Relaxed structures: F-43m TmNiSb(110) on R3c BiAlO3(11-20)

3 cells of TmNiSb(110) on 2 of BiAlO3(11-20), with [1-1-2] along [2-201]; the film is strained by +0.1% and −0.9% in the plane and +0.4% along its normal. The learned potential PET-MAD placed the film on the substrate, for up to three pairs of terminations. DFT then relaxed up to 6 Å on each side of the interface, with the rest of the substrate held and the rest of the film rigid, and the same atoms of each slab alone.

The interface (28 Al, 28 Bi, 30 Ni, 84 O, 30 Sb and 30 Tm atoms), relaxed in r2SCAN+rVV10:
230
Lattice="0.0728 7.5934 0 -10.7756 0 0 0 0 53.76" pbc="T T F"
O -8.687 2.393 6.583
O -3.3 2.393 6.583
O -9.256 5.845 6.764
O -3.868 5.845 6.764
O -7.458 0.109 7.438
O -2.07 0.109 7.438
Bi -9.886 3.89 7.372
Bi -4.498 3.89 7.372
Bi -10.605 0.002 7.821
Bi -5.217 0.002 7.821
Al -7.76 1.836 7.968
Al -2.372 1.836 7.968
Al -7.878 6.042 8.018
Al -2.491 6.042 8.018
O -7.944 4.226 8.284
O -2.556 4.226 8.284
O -6.248 1.928 8.963
O -0.86 1.928 8.963
O -6.259 6.167 9.086
O -0.872 6.167 9.086
O -8.953 1.906 9.337
O -3.565 1.906 9.337
O -9.077 6.447 9.292
O -3.689 6.447 9.292
O -10.22 4.067 10.28
O -4.832 4.067 10.28
Al -10.52 2.152 10.453
Al -5.133 2.152 10.453
Al -10.436 5.932 10.537
Al -5.048 5.932 10.537
Bi -8.012 3.925 10.585
Bi -2.624 3.925 10.585
Bi -8.094 0.223 10.721
Bi -2.706 0.223 10.721
O -10.375 0.295 10.888
O -4.987 0.295 10.888
O -6.376 2.397 11.829
O -0.988 2.397 11.829
O -8.861 5.855 11.776
O -3.473 5.855 11.776
O -9.05 2.326 11.928
O -3.662 2.326 11.928
O -6.157 5.865 12.055
O -0.769 5.865 12.055
O -7.623 0.262 13.03
O -2.235 0.262 13.03
Bi -10.713 0.044 13.243
Bi -5.325 0.044 13.243
Al -7.752 2.116 13.243
Al -2.364 2.116 13.243
Bi -10.676 3.841 13.243
Bi -5.289 3.841 13.243
Al -7.716 5.913 13.243
Al -2.328 5.913 13.243
O -7.587 4.058 13.457
O -2.199 4.058 13.457
O -6.194 2.068 14.432
O -0.806 2.068 14.432
O -9.063 6.168 14.516
O -3.676 6.168 14.516
O -6.37 6.168 14.646
O -0.982 6.168 14.646
O -8.887 2.068 14.73
O -3.5 2.068 14.73
O -10.28 4.058 15.705
O -4.893 4.058 15.705
Bi -8.019 0.044 15.919
Bi -2.631 0.044 15.919
Al -10.446 2.116 15.919
Al -5.058 2.116 15.919
Bi -7.983 3.841 15.919
Bi -2.595 3.841 15.919
Al -10.41 5.913 15.919
Al -5.022 5.913 15.919
O -10.317 0.262 16.133
O -4.929 0.262 16.133
O -8.851 5.865 17.108
O -3.463 5.865 17.108
O -6.406 2.372 17.192
O -1.018 2.372 17.192
O -9.1 2.372 17.322
O -3.712 2.372 17.322
O -6.157 5.865 17.406
O -0.769 5.865 17.406
O -7.623 0.262 18.381
O -2.235 0.262 18.381
Bi -10.713 0.044 18.595
Bi -5.325 0.044 18.595
Al -7.752 2.116 18.595
Al -2.364 2.116 18.595
Bi -10.676 3.841 18.595
Bi -5.289 3.841 18.595
Al -7.716 5.913 18.595
Al -2.328 5.913 18.595
O -7.587 4.058 18.809
O -2.199 4.058 18.809
O -0.805 2.096 19.742
O -6.214 2.042 19.81
O -9.02 6.104 19.897
O -3.639 6.149 19.971
O -6.36 6.193 19.988
O -0.978 6.188 19.98
O -8.896 2.087 20.051
O -3.523 2.114 20.053
O -10.328 4.064 21.032
O -5.023 4.074 21.081
Bi -8.135 0.102 21.208
Bi -2.514 3.727 21.198
Bi -8.111 3.925 21.215
O -10.306 0.264 21.316
Al -10.509 2.112 21.323
Al -5.082 2.138 21.268
Al -5.056 5.904 21.274
Al -10.455 5.932 21.365
Bi -2.377 7.5 21.386
O -4.985 0.247 21.536
O -1.259 2.195 22.324
O -8.939 5.821 22.491
O -9.071 2.352 22.599
O -3.809 2.411 22.564
O -0.973 6.046 22.611
O -6.295 2.169 22.842
O -3.593 5.967 22.808
O -6.203 5.919 22.873
Bi -5.371 0.147 23.722
Al -7.829 2.072 23.818
Al -2.573 2.231 23.776
O -7.655 0.187 23.902
Al -2.137 5.72 23.886
Al -7.893 5.896 23.93
O -2.307 0.473 24.028
O -2.112 3.944 24.04
Bi -5.105 4.006 24.001
O -7.333 4.079 24.223
Bi -0.048 0.542 24.465
Bi -0.026 3.435 24.973
O -3.773 2.159 25.258
O -8.329 2.23 25.524
O -8.762 5.659 25.546
O -1.689 6.168 25.55
Tm -2.885 0.417 26.207
Tm -7.426 3.951 26.458
Ni -4.293 3.597 26.647
Tm -10.614 6.101 26.713
Sb -5.189 6.114 26.851
Ni -0.469 1.338 26.982
Ni -7.702 6.487 27.136
Sb -8.787 1.106 27.255
Sb -1.733 3.511 27.326
Sb -5.116 2.532 28.935
Ni -4.142 0.025 29.008
Sb -1.497 0.008 29.065
Ni -7.761 2.567 29.087
Sb -8.654 5.113 29.137
Tm -3.335 5.093 29.119
Tm -6.786 0.018 29.184
Ni -0.614 5.074 29.17
Tm -10.425 2.615 29.278
Tm -3.316 1.283 31.246
Sb -8.658 1.276 31.346
Ni -0.623 1.276 31.343
Tm -6.843 3.804 31.29
Ni -4.179 3.815 31.307
Tm -10.438 6.345 31.325
Sb -1.506 3.834 31.358
Ni -7.721 6.344 31.351
Sb -5.028 6.34 31.354
Tm -6.896 0.016 33.523
Ni -4.202 0.022 33.524
Sb -1.51 0.024 33.523
Tm -10.464 2.547 33.523
Ni -7.769 2.553 33.524
Sb -5.077 2.555 33.523
Sb -8.645 5.086 33.523
Tm -3.256 5.078 33.523
Ni -0.561 5.084 33.524
Sb -8.681 1.289 35.736
Tm -3.292 1.281 35.736
Ni -0.598 1.288 35.737
Tm -6.86 3.812 35.736
Ni -4.165 3.819 35.737
Sb -1.473 3.821 35.736
Tm -10.428 6.344 35.736
Ni -7.733 6.35 35.737
Sb -5.041 6.352 35.736
Tm -6.896 0.016 37.949
Ni -4.202 0.022 37.95
Sb -1.51 0.024 37.949
Tm -10.464 2.547 37.949
Ni -7.769 2.553 37.95
Sb -5.077 2.555 37.949
Sb -8.645 5.086 37.949
Tm -3.256 5.078 37.949
Ni -0.561 5.084 37.95
Sb -8.681 1.289 40.162
Tm -3.292 1.281 40.162
Ni -0.598 1.288 40.163
Tm -6.86 3.812 40.162
Ni -4.165 3.819 40.163
Sb -1.473 3.821 40.162
Tm -10.428 6.344 40.162
Ni -7.733 6.35 40.163
Sb -5.041 6.352 40.162
Tm -6.896 0.016 42.375
Ni -4.202 0.022 42.376
Sb -1.51 0.024 42.375
Tm -10.464 2.547 42.375
Ni -7.769 2.553 42.376
Sb -5.077 2.555 42.375
Sb -8.645 5.086 42.375
Tm -3.256 5.078 42.375
Ni -0.561 5.084 42.376
Sb -8.688 1.279 44.648
Tm -3.293 1.28 44.624
Ni -0.582 1.312 44.632
Tm -6.861 3.812 44.624
Ni -4.149 3.843 44.632
Sb -1.48 3.81 44.648
Tm -10.428 6.343 44.624
Sb -5.047 6.341 44.648
Ni -7.717 6.374 44.632
Ni -4.165 0.075 46.706
Ni -7.732 2.606 46.706
Ni -0.524 5.138 46.706
Tm -10.494 2.503 46.912
Tm -3.286 5.035 46.912
Tm -6.853 7.566 46.912
Sb -5.113 2.51 46.965
Sb -8.681 5.041 46.965
Sb -1.473 7.572 46.965

The strained slab of F-43m TmNiSb(110) alone (30 Ni, 30 Sb and 30 Tm atoms), relaxed in r2SCAN+rVV10:
90
Lattice="0.0728 7.5934 0 -10.7756 0 0 0 0 33.6" pbc="T T F"
Sb -8.578 1.182 6.783
Sb -1.369 3.713 6.783
Sb -4.937 6.244 6.783
Tm -3.181 1.185 6.902
Tm -6.748 3.716 6.902
Tm -10.316 6.248 6.902
Ni -0.469 1.216 7.075
Ni -4.037 3.747 7.075
Ni -7.604 6.278 7.075
Sb -4.973 2.442 9.076
Tm -10.347 2.451 9.07
Ni -7.618 2.501 9.09
Sb -8.54 4.973 9.076
Tm -3.139 4.982 9.07
Ni -0.41 5.032 9.09
Tm -6.707 7.513 9.07
Sb -1.332 7.504 9.076
Ni -3.978 7.563 9.09
Sb -8.56 1.195 11.291
Tm -3.172 1.19 11.29
Ni -0.485 1.185 11.298
Tm -6.74 3.722 11.29
Ni -4.053 3.716 11.298
Sb -1.352 3.726 11.291
Ni -7.62 6.247 11.298
Tm -10.307 6.253 11.29
Sb -4.92 6.258 11.291
Tm -10.347 2.447 13.497
Ni -7.653 2.454 13.498
Sb -4.961 2.456 13.497
Sb -8.528 4.987 13.497
Tm -3.139 4.979 13.497
Ni -0.445 4.985 13.498
Tm -6.707 7.51 13.497
Ni -4.012 7.516 13.498
Sb -1.32 7.518 13.497
Sb -8.565 1.19 15.71
Tm -3.175 1.182 15.71
Ni -0.481 1.188 15.711
Tm -6.743 3.713 15.71
Ni -4.049 3.719 15.711
Sb -1.357 3.721 15.71
Tm -10.311 6.244 15.71
Ni -7.616 6.25 15.711
Sb -4.924 6.252 15.71
Tm -10.347 2.447 17.924
Ni -7.653 2.454 17.924
Sb -4.961 2.456 17.923
Sb -8.528 4.987 17.923
Tm -3.139 4.979 17.924
Ni -0.445 4.985 17.924
Tm -6.707 7.51 17.924
Ni -4.012 7.516 17.924
Sb -1.32 7.518 17.923
Sb -8.565 1.19 20.136
Tm -3.175 1.182 20.136
Ni -0.481 1.188 20.137
Tm -6.743 3.713 20.136
Ni -4.049 3.719 20.137
Sb -1.357 3.721 20.136
Tm -10.311 6.244 20.136
Ni -7.616 6.25 20.137
Sb -4.924 6.252 20.136
Tm -10.347 2.447 22.35
Sb -4.961 2.456 22.349
Sb -8.528 4.987 22.349
Tm -3.139 4.979 22.35
Tm -6.707 7.51 22.35
Sb -1.32 7.518 22.349
Ni -7.653 2.454 22.35
Ni -0.445 4.985 22.35
Ni -4.012 7.516 22.35
Sb -8.571 1.179 24.622
Tm -3.176 1.181 24.599
Ni -0.465 1.212 24.606
Tm -6.744 3.712 24.599
Ni -4.033 3.744 24.606
Sb -1.363 3.71 24.622
Tm -10.311 6.243 24.599
Sb -4.93 6.241 24.622
Ni -7.6 6.275 24.606
Ni -7.616 2.507 26.68
Ni -0.408 5.038 26.68
Ni -3.975 7.569 26.68
Tm -10.377 2.404 26.886
Sb -4.996 2.411 26.94
Sb -8.564 4.942 26.94
Tm -3.169 4.935 26.886
Tm -6.736 7.466 26.886
Sb -1.356 7.473 26.94

The interface (28 Al, 28 Bi, 30 Ni, 84 O, 30 Sb and 30 Tm atoms), relaxed in r2SCAN+rVV10:
230
Lattice="0.0728 7.5934 0 -10.7756 0 0 0 0 53.76" pbc="T T F"
O -6.6 2.322 6.519
O -1.212 2.322 6.519
O -6.362 5.783 6.683
O -0.974 5.783 6.683
Bi -5.538 3.905 7.417
Bi -0.15 3.905 7.417
Bi -5.542 0.099 7.594
Bi -0.154 0.099 7.594
O -7.725 0.223 7.582
O -2.337 0.223 7.582
Al -7.655 2.039 7.982
Al -2.267 2.039 7.982
Al -7.65 5.962 8.021
Al -2.262 5.962 8.021
O -7.6 4.07 8.127
O -2.212 4.07 8.127
O -9.107 6.189 9.039
O -3.719 6.189 9.039
O -6.21 1.868 9.061
O -0.823 1.868 9.061
O -8.938 2.037 9.236
O -3.55 2.037 9.236
O -6.343 6.305 9.246
O -0.955 6.305 9.246
O -10.29 4.061 10.248
O -4.903 4.061 10.248
Al -10.466 2.127 10.457
Al -5.079 2.127 10.457
Bi -8.051 3.9 10.546
Bi -2.663 3.9 10.546
Al -10.407 5.93 10.462
Al -5.02 5.93 10.462
Bi -8.056 0.138 10.55
Bi -2.668 0.138 10.55
O -10.279 0.266 10.794
O -4.892 0.266 10.794
O -8.844 5.84 11.669
O -3.456 5.84 11.669
O -6.387 2.368 11.781
O -0.999 2.368 11.781
O -9.074 2.361 11.866
O -3.686 2.361 11.866
O -6.157 5.865 11.976
O -0.769 5.865 11.976
O -7.623 0.262 12.951
O -2.235 0.262 12.951
Bi -10.713 0.044 13.165
Bi -5.325 0.044 13.165
Al -7.752 2.116 13.165
Al -2.364 2.116 13.165
Bi -10.676 3.841 13.165
Bi -5.289 3.841 13.165
Al -7.716 5.913 13.165
Al -2.328 5.913 13.165
O -7.587 4.058 13.379
O -2.199 4.058 13.379
O -6.194 2.068 14.353
O -0.806 2.068 14.353
O -9.063 6.168 14.438
O -3.676 6.168 14.438
O -6.37 6.168 14.567
O -0.982 6.168 14.567
O -8.887 2.068 14.652
O -3.5 2.068 14.652
O -10.28 4.058 15.626
O -4.893 4.058 15.626
Bi -8.019 0.044 15.84
Bi -2.631 0.044 15.84
Al -10.446 2.116 15.84
Al -5.058 2.116 15.84
Bi -7.983 3.841 15.84
Bi -2.595 3.841 15.84
Al -10.41 5.913 15.84
Al -5.022 5.913 15.84
O -10.317 0.262 16.054
O -4.929 0.262 16.054
O -8.851 5.865 17.029
O -3.463 5.865 17.029
O -6.406 2.372 17.113
O -1.018 2.372 17.113
O -9.1 2.372 17.243
O -3.712 2.372 17.243
O -6.157 5.865 17.327
O -0.769 5.865 17.327
O -7.623 0.262 18.302
O -2.235 0.262 18.302
Bi -10.713 0.044 18.516
Bi -5.325 0.044 18.516
Al -7.752 2.116 18.516
Al -2.364 2.116 18.516
Bi -10.676 3.841 18.516
Bi -5.289 3.841 18.516
Al -7.716 5.913 18.516
Al -2.328 5.913 18.516
O -7.587 4.058 18.73
O -2.199 4.058 18.73
O -6.202 2.081 19.668
O -0.825 2.082 19.793
O -3.661 6.103 19.792
O -9.072 6.237 19.777
O -3.562 2.095 19.913
O -0.938 6.165 19.898
O -8.851 2.054 20.046
O -6.405 6.153 19.96
O -10.246 4.031 20.943
O -4.91 4.076 20.973
Bi -7.954 0.082 21.134
Bi -2.732 0.134 21.109
Bi -2.713 3.916 21.146
Al -5.091 2.103 21.185
Bi -7.913 3.775 21.219
Al -10.373 5.843 21.159
O -4.967 0.231 21.263
Al -10.421 2.215 21.292
Al -5.073 5.93 21.279
O -10.295 0.335 21.462
O -6.483 2.266 22.314
O -8.852 5.92 22.324
O -3.652 2.184 22.401
O -3.499 5.899 22.394
O -0.659 5.884 22.638
O -9.021 2.427 22.707
O -0.806 2.207 22.826
O -6.185 5.933 22.852
O -2.168 0.189 23.534
Bi -10.712 0.164 23.591
Al -2.161 5.865 23.622
Al -2.448 2.086 23.678
O -7.579 0.291 23.811
Al -7.545 2.192 23.772
O -2.311 4.022 23.798
Al -7.85 5.953 23.77
Bi -5.355 0.153 24.055
O -7.473 4.096 24.242
Bi -5.142 4.103 24.318
Bi -0.143 3.819 24.603
O -6.053 2.098 24.992
O -3.007 1.852 25.328
O -8.905 5.962 25.255
O -1.314 5.977 25.251
Tm -7.791 4.54 26.44
Ni -1.385 2.31 26.541
Sb -9.502 2.003 26.744
Tm -4.548 2.068 26.662
Ni -4.956 4.703 26.836
Tm -0.508 7.129 26.8
Ni -8.588 7.158 26.93
Sb -2.497 4.584 27.041
Sb -5.989 7.02 26.951
Sb -2.4 0.941 28.935
Tm -7.781 0.881 29.028
Ni -8.629 3.408 28.963
Tm -0.495 3.393 28.952
Sb -5.977 3.462 28.989
Sb -9.479 5.916 28.976
Ni -1.448 5.921 28.971
Ni -5.084 0.902 29.062
Tm -4.12 6.012 29.107
Sb -9.554 2.153 31.205
Tm -4.169 2.155 31.197
Ni -1.464 2.157 31.174
Tm -7.746 4.672 31.195
Ni -5.052 4.684 31.228
Sb -2.33 4.674 31.209
Ni -8.616 7.21 31.22
Sb -5.929 7.224 31.239
Tm -0.525 7.212 31.18
Tm -7.77 0.884 33.404
Ni -5.075 0.89 33.405
Sb -2.384 0.892 33.404
Ni -8.643 3.421 33.405
Sb -5.951 3.423 33.404
Tm -0.562 3.415 33.404
Tm -4.13 5.946 33.404
Sb -9.519 5.954 33.404
Ni -1.435 5.952 33.405
Tm -4.166 2.149 35.617
Sb -9.555 2.157 35.617
Ni -1.472 2.155 35.618
Tm -7.734 4.68 35.617
Ni -5.039 4.686 35.618
Sb -2.347 4.688 35.617
Ni -8.607 7.218 35.618
Sb -5.915 7.22 35.617
Tm -0.526 7.211 35.617
Tm -7.77 0.884 37.83
Ni -5.075 0.89 37.831
Sb -2.384 0.892 37.83
Ni -8.643 3.421 37.831
Sb -5.951 3.423 37.83
Tm -0.562 3.415 37.83
Tm -4.13 5.946 37.83
Sb -9.519 5.954 37.83
Ni -1.435 5.952 37.831
Tm -4.166 2.149 40.043
Sb -9.555 2.157 40.043
Ni -1.472 2.155 40.044
Tm -7.734 4.68 40.043
Ni -5.039 4.686 40.044
Sb -2.347 4.688 40.043
Ni -8.607 7.218 40.044
Sb -5.915 7.22 40.043
Tm -0.526 7.211 40.043
Tm -7.77 0.884 42.256
Ni -5.075 0.89 42.257
Sb -2.384 0.892 42.256
Ni -8.643 3.421 42.257
Sb -5.951 3.423 42.256
Tm -0.562 3.415 42.256
Tm -4.13 5.946 42.256
Sb -9.519 5.954 42.256
Ni -1.435 5.952 42.257
Sb -9.561 2.146 44.529
Tm -4.167 2.148 44.506
Ni -1.456 2.18 44.513
Tm -7.734 4.679 44.506
Ni -5.023 4.711 44.513
Sb -2.353 4.678 44.529
Ni -8.591 7.242 44.513
Sb -5.921 7.209 44.529
Tm -0.526 7.21 44.506
Ni -5.039 0.943 46.587
Ni -8.606 3.474 46.587
Ni -1.398 6.005 46.587
Tm -7.8 0.84 46.793
Sb -2.419 0.847 46.846
Sb -5.987 3.378 46.846
Tm -0.592 3.371 46.793
Sb -9.554 5.909 46.846
Tm -4.159 5.902 46.793

The interface (28 Al, 28 Bi, 30 Ni, 84 O, 30 Sb and 30 Tm atoms), relaxed in r2SCAN+rVV10:
230
Lattice="0.0728 7.5934 0 -10.7756 0 0 0 0 53.76" pbc="T T F"
O -6.263 5.861 6.641
O -0.875 5.861 6.641
O -9.549 2.212 6.796
O -4.161 2.212 6.796
Bi -5.444 0.047 7.543
Bi -0.056 0.047 7.543
O -7.594 0.384 7.513
O -2.206 0.384 7.513
Al -8.064 2.104 7.835
Al -2.676 2.104 7.835
Bi -10.579 3.829 7.761
Bi -5.191 3.829 7.761
O -7.77 3.985 7.856
O -2.383 3.985 7.856
Al -7.569 5.832 7.882
Al -2.182 5.832 7.882
O -6.21 2.132 8.876
O -0.822 2.132 8.876
O -9.052 6.189 8.921
O -3.665 6.189 8.921
O -6.391 6.183 9.239
O -1.003 6.183 9.239
O -8.891 2.035 9.422
O -3.503 2.035 9.422
O -10.261 4.073 10.189
O -4.873 4.073 10.189
Bi -8.012 0.033 10.435
Bi -2.624 0.033 10.435
Al -10.481 2.102 10.426
Al -5.094 2.102 10.426
Al -10.412 5.932 10.437
Al -5.024 5.932 10.437
Bi -7.989 3.825 10.506
Bi -2.601 3.825 10.506
O -10.33 0.254 10.685
O -4.942 0.254 10.685
O -8.849 5.852 11.616
O -3.461 5.852 11.616
O -6.426 2.374 11.705
O -1.038 2.374 11.705
O -9.129 2.416 11.903
O -3.741 2.416 11.903
O -6.157 5.865 11.941
O -0.769 5.865 11.941
O -7.623 0.262 12.916
O -2.235 0.262 12.916
Bi -10.713 0.044 13.13
Bi -5.325 0.044 13.13
Al -7.752 2.116 13.13
Al -2.364 2.116 13.13
Bi -10.676 3.841 13.13
Bi -5.289 3.841 13.13
Al -7.716 5.913 13.13
Al -2.328 5.913 13.13
O -7.587 4.058 13.344
O -2.199 4.058 13.344
O -6.194 2.068 14.319
O -0.806 2.068 14.319
O -9.063 6.168 14.403
O -3.676 6.168 14.403
O -6.37 6.168 14.533
O -0.982 6.168 14.533
O -8.887 2.068 14.617
O -3.5 2.068 14.617
O -10.28 4.058 15.592
O -4.893 4.058 15.592
Bi -8.019 0.044 15.806
Bi -2.631 0.044 15.806
Al -10.446 2.116 15.806
Al -5.058 2.116 15.806
Bi -7.983 3.841 15.806
Bi -2.595 3.841 15.806
Al -10.41 5.913 15.806
Al -5.022 5.913 15.806
O -10.317 0.262 16.02
O -4.929 0.262 16.02
O -8.851 5.865 16.994
O -3.463 5.865 16.994
O -6.406 2.372 17.079
O -1.018 2.372 17.079
O -9.1 2.372 17.208
O -3.712 2.372 17.208
O -6.157 5.865 17.293
O -0.769 5.865 17.293
O -7.623 0.262 18.267
O -2.235 0.262 18.267
Bi -10.713 0.044 18.481
Bi -5.325 0.044 18.481
Al -7.752 2.116 18.481
Al -2.364 2.116 18.481
Bi -10.676 3.841 18.481
Bi -5.289 3.841 18.481
Al -7.716 5.913 18.481
Al -2.328 5.913 18.481
O -7.587 4.058 18.695
O -2.199 4.058 18.695
O -6.186 2.066 19.636
O -0.829 2.069 19.684
O -9.068 6.189 19.729
O -3.634 6.161 19.786
O -3.506 2.03 19.936
O -6.369 6.118 19.862
O -0.967 6.212 19.905
O -8.878 2.077 20.024
O -4.831 4.049 20.913
Bi -8.033 0.112 21
O -10.355 4.071 20.963
Al -10.474 2.159 21.119
Bi -2.784 0.075 21.151
Al -5.091 2.066 21.193
Bi -2.664 3.785 21.15
Bi -7.915 3.951 21.177
Al -5.101 5.914 21.25
Al -10.465 5.963 21.205
O -4.996 0.214 21.26
O -10.222 0.321 21.358
O -6.445 2.409 22.3
O -8.979 5.839 22.307
O -3.637 2.194 22.456
O -3.58 5.893 22.452
O -0.715 2.212 22.629
O -6.398 5.566 22.555
O -0.906 6.212 22.782
O -8.91 2.679 22.869
O -7.843 0.266 23.619
Al -7.469 1.95 23.638
Al -7.756 6.127 23.562
Al -2.365 5.679 23.728
O -2.13 3.949 23.829
Bi -10.696 0.325 23.868
Bi -10.526 3.866 23.885
Al -2.751 2.283 24.003
Bi -5.304 4.208 24.237
O -1.972 0.762 24.482
O -8.236 5.116 24.866
O -6.733 2.72 25.017
O -3.943 2.513 25.303
O -2.852 6.03 25.376
Bi -5.21 7.213 25.39
O -0.031 6.523 25.731
Tm -1.825 7.563 26.561
Tm -9.263 5.318 26.659
Tm -5.504 2.439 26.796
Sb -0.155 2.633 26.849
Ni -6.118 5.298 26.937
Sb -7.494 0.104 27.149
Ni -10.01 0.286 27.093
Ni -2.735 2.734 27.087
Sb -3.607 5.022 27.216
Sb -7.213 3.987 29.026
Sb -3.617 1.393 29.099
Ni -9.882 4.022 29.09
Ni -2.724 6.432 29.121
Ni -6.401 1.432 29.183
Tm -9.1 1.509 29.199
Tm -1.745 3.922 29.206
Tm -5.41 6.55 29.192
Sb -0.051 6.546 29.158
Tm -5.448 2.692 31.323
Tm -9.013 5.227 31.315
Ni -6.323 5.232 31.339
Sb -3.622 5.219 31.349
Ni -9.975 0.173 31.376
Sb -7.284 0.181 31.373
Tm -1.896 0.153 31.352
Ni -2.746 2.686 31.368
Sb -0.054 2.698 31.397
Tm -9.051 1.429 33.553
Ni -6.357 1.435 33.553
Sb -3.665 1.437 33.552
Ni -9.924 3.967 33.553
Sb -7.232 3.969 33.552
Tm -1.843 3.961 33.553
Tm -5.411 6.492 33.553
Ni -2.716 6.498 33.553
Sb -0.024 6.5 33.552
Ni -9.961 0.17 35.767
Sb -7.269 0.172 35.766
Tm -1.88 0.164 35.766
Tm -5.447 2.695 35.766
Ni -2.753 2.701 35.767
Sb -0.061 2.703 35.766
Tm -9.015 5.226 35.766
Ni -6.32 5.232 35.767
Sb -3.628 5.234 35.766
Tm -9.051 1.429 37.979
Ni -6.357 1.435 37.98
Sb -3.665 1.437 37.979
Ni -9.924 3.967 37.98
Sb -7.232 3.969 37.979
Tm -1.843 3.961 37.979
Tm -5.411 6.492 37.979
Ni -2.716 6.498 37.98
Sb -0.024 6.5 37.979
Ni -9.961 0.17 40.193
Sb -7.269 0.172 40.192
Tm -1.88 0.164 40.192
Tm -5.447 2.695 40.192
Ni -2.753 2.701 40.193
Sb -0.061 2.703 40.192
Tm -9.015 5.226 40.192
Ni -6.32 5.232 40.193
Sb -3.628 5.234 40.192
Tm -9.051 1.429 42.405
Ni -6.357 1.435 42.406
Sb -3.665 1.437 42.405
Ni -9.924 3.967 42.406
Sb -7.232 3.969 42.405
Tm -1.843 3.961 42.405
Tm -5.411 6.492 42.405
Ni -2.716 6.498 42.406
Sb -0.024 6.5 42.405
Ni -9.945 0.194 44.661
Sb -7.275 0.161 44.678
Tm -1.881 0.163 44.654
Tm -5.448 2.694 44.654
Ni -2.737 2.725 44.661
Sb -0.067 2.692 44.678
Tm -9.016 5.225 44.654
Sb -3.635 5.223 44.678
Ni -6.305 5.257 44.661
Ni -6.32 1.489 46.736
Ni -9.888 4.02 46.736
Ni -2.68 6.551 46.736
Tm -9.081 1.386 46.942
Tm -1.873 3.917 46.942
Tm -5.441 6.448 46.942
Sb -3.701 1.393 46.995
Sb -7.268 3.924 46.995
Sb -0.06 6.455 46.995
